Relaxed structures from a DFT study of a free-standing 1.78 nm thick (0001) film of Co (P63/mmc); 9 atomic layers

They can include metastable forms, forms that only their symmetry keeps from distorting, and reference structures, such as a clean host or a free molecule. Many lattices were held, and may come from another functional.

A film (9 Co atoms, net moment 14.4 μB), relaxed in PBEsol:
9
Lattice="2.454 0 0 1.227 2.1252 0 0 0 30.8" pbc="T T F"
Co 1.227 0.708 7.506
Co 2.454 1.417 9.43
Co 1.227 0.708 11.445
Co 2.454 1.417 13.413
Co 1.227 0.708 15.4
Co 2.454 1.417 17.387
Co 1.227 0.708 19.355
Co 2.454 1.417 21.37
Co 1.227 0.708 23.294
